Relaxed structures: I41md NbP(001) on I4/mmm Mn3Ga(001)

5 cells of NbP(001) on 4 of Mn3Ga(001), with [120] along [100]; the film is strained by +2.0% and +2.0% in the plane and −1.8% along its normal. The learned potential PET-MAD placed the film on the substrate, for up to three pairs of terminations. DFT then relaxed up to 6 Å on each side of the interface, with the rest of the substrate held and the rest of the film rigid, and the same atoms of each slab alone.

The interface (16 Ga, 48 Mn, 25 Nb and 25 P atoms), relaxed in r2SCAN+rVV10:
114
Lattice="7.605 0 0 0 7.605 0 0 0 40.32" pbc="T T F"
Mn 0 0 6.694
Mn 3.802 0 6.694
Ga 1.901 1.901 6.694
Ga 5.704 1.901 6.694
Mn 0 3.802 6.694
Mn 3.802 3.802 6.694
Ga 1.901 5.704 6.694
Ga 5.704 5.704 6.694
Mn 1.901 0 8.514
Mn 5.704 0 8.514
Mn 0 1.901 8.514
Mn 3.802 1.901 8.514
Mn 1.901 3.802 8.514
Mn 5.704 3.802 8.514
Mn 0 5.704 8.514
Mn 3.802 5.704 8.514
Ga 0 0 10.334
Ga 3.802 0 10.334
Mn 1.901 1.901 10.334
Mn 5.704 1.901 10.334
Ga 0 3.802 10.334
Ga 3.802 3.802 10.334
Mn 1.901 5.704 10.334
Mn 5.704 5.704 10.334
Mn 1.901 0 12.154
Mn 5.704 0 12.154
Mn 0 1.901 12.154
Mn 3.802 1.901 12.154
Mn 1.901 3.802 12.154
Mn 5.704 3.802 12.154
Mn 0 5.704 12.154
Mn 3.802 5.704 12.154
Mn 0 0 13.973
Mn 3.802 0 13.973
Ga 1.901 1.901 13.973
Ga 5.704 1.901 13.973
Mn 0 3.802 13.973
Mn 3.802 3.802 13.973
Ga 1.901 5.704 13.973
Ga 5.704 5.704 13.973
Mn 3.801 5.723 15.749
Mn 1.913 0.003 15.758
Mn 5.722 0.008 15.75
Mn 0.012 1.887 15.756
Mn 3.788 1.913 15.76
Mn 1.892 3.8 15.759
Mn 5.68 3.796 15.756
Mn 0.002 5.686 15.75
Ga 3.817 0.078 17.462
Ga 7.597 3.719 17.452
Ga 3.717 3.81 17.469
Mn 5.694 5.713 17.494
Ga 0.075 7.594 17.46
Mn 5.707 1.901 17.599
Mn 1.915 5.714 17.589
Mn 1.896 1.895 17.799
Mn 5.448 3.841 19.206
Mn 7.6 5.459 19.152
Mn 3.815 5.975 19.241
Mn 5.981 7.601 19.239
Mn 3.872 1.472 19.815
Mn 7.49 2.387 19.828
Mn 2.307 3.916 19.801
Mn 1.384 7.546 19.842
Nb 0.264 4.976 21.614
Nb 6.391 0.414 21.677
Nb 4.836 3.519 21.652
Nb 3.383 6.567 21.668
Nb 1.826 1.959 21.763
P 4.127 1.234 22.507
P 7.118 2.715 22.491
P 2.561 4.285 22.486
P 5.627 5.761 22.517
P 1.07 7.251 22.49
Nb 2.577 0.441 24.409
Nb 5.627 1.968 24.426
Nb 1.06 3.484 24.405
Nb 4.094 5.006 24.425
Nb 7.151 6.524 24.424
P 0.301 1.206 25.339
P 3.339 2.723 25.338
P 6.385 4.247 25.34
P 1.819 5.766 25.34
P 4.861 7.288 25.341
Nb 4.101 1.204 27.228
Nb 7.143 2.724 27.228
Nb 2.58 4.245 27.228
Nb 5.622 5.766 27.228
Nb 1.059 7.287 27.228
P 6.384 0.442 28.137
P 1.821 1.963 28.137
P 4.863 3.484 28.137
P 0.3 5.005 28.137
P 3.342 6.526 28.137
Nb 0.303 1.2 30.011
Nb 3.345 2.721 30.011
Nb 6.387 4.242 30.011
Nb 1.824 5.763 30.011
Nb 4.866 7.284 30.011
P 2.585 0.439 30.946
P 5.627 1.96 30.946
P 1.064 3.481 30.946
P 4.106 5.002 30.946
P 7.148 6.523 30.946
Nb 6.39 0.439 32.877
Nb 1.827 1.96 32.877
Nb 4.869 3.481 32.877
Nb 0.306 5.002 32.877
Nb 3.348 6.523 32.877
P 4.107 1.198 33.716
P 7.149 2.719 33.716
P 2.586 4.24 33.716
P 5.628 5.761 33.716
P 1.065 7.282 33.716

The strained slab of I41md NbP(001) alone (25 Nb and 25 P atoms), relaxed in r2SCAN+rVV10:
50
Lattice="7.605 0 0 0 7.605 0 0 0 25.6" pbc="T T F"
Nb 6.091 0.521 6.754
Nb 1.528 2.042 6.754
Nb 4.57 3.563 6.754
Nb 0.007 5.084 6.754
Nb 3.049 6.605 6.754
P 3.809 1.281 7.475
P 6.851 2.802 7.475
P 2.288 4.323 7.475
P 5.33 5.844 7.475
P 0.767 7.365 7.475
Nb 2.288 0.521 9.406
Nb 5.33 2.042 9.406
Nb 0.767 3.563 9.406
Nb 3.809 5.084 9.406
Nb 6.851 6.605 9.406
P 0.007 1.282 10.328
P 3.049 2.803 10.328
P 6.091 4.324 10.328
P 1.528 5.845 10.328
P 4.57 7.366 10.328
Nb 3.809 1.282 12.217
Nb 6.851 2.803 12.217
Nb 2.288 4.324 12.217
Nb 5.33 5.845 12.217
Nb 0.767 7.366 12.217
P 6.092 0.521 13.125
P 1.529 2.042 13.125
P 4.571 3.563 13.125
P 0.008 5.084 13.125
P 3.05 6.605 13.125
Nb 0.011 1.279 15
Nb 3.053 2.8 15
Nb 6.095 4.321 15
Nb 1.532 5.842 15
Nb 4.574 7.363 15
P 2.293 0.517 15.934
P 5.335 2.038 15.934
P 0.772 3.559 15.934
P 3.814 5.08 15.934
P 6.856 6.601 15.934
Nb 6.098 0.517 17.866
Nb 1.535 2.038 17.866
Nb 4.577 3.559 17.866
Nb 0.014 5.08 17.866
Nb 3.056 6.601 17.866
P 3.815 1.276 18.705
P 6.857 2.797 18.705
P 2.294 4.318 18.705
P 5.336 5.839 18.705
P 0.773 7.36 18.705

The interface (16 Ga, 48 Mn, 25 Nb and 25 P atoms), relaxed in r2SCAN+rVV10:
114
Lattice="7.605 0 0 0 7.605 0 0 0 40.32" pbc="T T F"
Mn 1.901 0 6.656
Mn 5.704 0 6.656
Mn 0 1.901 6.656
Mn 3.802 1.901 6.656
Mn 1.901 3.802 6.656
Mn 5.704 3.802 6.656
Mn 0 5.704 6.656
Mn 3.802 5.704 6.656
Ga 0 0 8.475
Ga 3.802 0 8.475
Mn 1.901 1.901 8.475
Mn 5.704 1.901 8.475
Ga 0 3.802 8.475
Ga 3.802 3.802 8.475
Mn 1.901 5.704 8.475
Mn 5.704 5.704 8.475
Mn 1.901 0 10.295
Mn 5.704 0 10.295
Mn 0 1.901 10.295
Mn 3.802 1.901 10.295
Mn 1.901 3.802 10.295
Mn 5.704 3.802 10.295
Mn 0 5.704 10.295
Mn 3.802 5.704 10.295
Mn 0 0 12.115
Mn 3.802 0 12.115
Ga 1.901 1.901 12.115
Ga 5.704 1.901 12.115
Mn 0 3.802 12.115
Mn 3.802 3.802 12.115
Ga 1.901 5.704 12.115
Ga 5.704 5.704 12.115
Mn 1.901 0 13.935
Mn 5.704 0 13.935
Mn 0 1.901 13.935
Mn 3.802 1.901 13.935
Mn 1.901 3.802 13.935
Mn 5.704 3.802 13.935
Mn 0 5.704 13.935
Mn 3.802 5.704 13.935
Mn 1.902 1.902 15.736
Mn 5.704 1.902 15.744
Ga 0.01 3.827 15.746
Ga 3.78 3.811 15.746
Mn 5.704 5.704 15.725
Ga 0.023 7.598 15.746
Ga 3.793 7.581 15.746
Mn 1.902 5.704 15.765
Mn 3.753 1.851 17.5
Mn 0.051 1.953 17.499
Mn 5.658 3.859 17.495
Mn 5.75 7.55 17.495
Mn 1.892 3.836 17.648
Mn 0.029 5.722 17.642
Mn 3.774 5.687 17.643
Mn 1.911 7.574 17.648
Ga 5.705 1.903 19.049
Ga 1.902 1.903 19.362
Ga 5.705 5.705 19.353
Mn 3.971 0.023 19.456
Mn 7.577 0.175 19.463
Mn 3.832 3.63 19.465
Mn 7.439 3.782 19.455
Ga 1.902 5.705 19.675
Nb 2.574 0.392 21.605
Nb 5.706 1.906 21.599
Nb 1.233 3.42 21.605
Nb 4.194 5.021 21.623
Nb 7.217 6.396 21.623
P 0.332 1.132 22.437
P 3.475 2.681 22.437
P 6.487 4.13 22.43
P 4.924 7.288 22.43
P 1.903 5.709 22.514
Nb 6.46 0.381 24.355
Nb 1.903 1.907 24.355
Nb 4.952 3.432 24.355
Nb 0.373 4.932 24.372
Nb 3.434 6.486 24.372
P 4.186 1.154 25.279
P 7.226 2.659 25.279
P 2.666 4.186 25.283
P 5.706 5.709 25.279
P 1.141 7.233 25.283
Nb 0.383 1.146 27.166
Nb 3.425 2.667 27.166
Nb 6.466 4.188 27.166
Nb 1.903 5.709 27.166
Nb 4.946 7.23 27.166
P 2.665 0.385 28.075
P 5.707 1.906 28.075
P 1.144 3.427 28.075
P 4.186 4.948 28.075
P 7.228 6.469 28.075
Nb 4.189 1.143 29.949
Nb 7.231 2.664 29.949
Nb 2.668 4.185 29.949
Nb 5.71 5.706 29.949
Nb 1.147 7.227 29.949
P 6.472 0.382 30.884
P 1.909 1.903 30.884
P 4.95 3.424 30.884
P 0.388 4.945 30.884
P 3.429 6.466 30.884
Nb 2.671 0.382 32.816
Nb 5.713 1.903 32.816
Nb 1.151 3.424 32.816
Nb 4.192 4.945 32.816
Nb 7.234 6.466 32.816
P 0.389 1.14 33.655
P 3.43 2.661 33.655
P 6.473 4.182 33.655
P 1.909 5.703 33.655
P 4.952 7.224 33.655
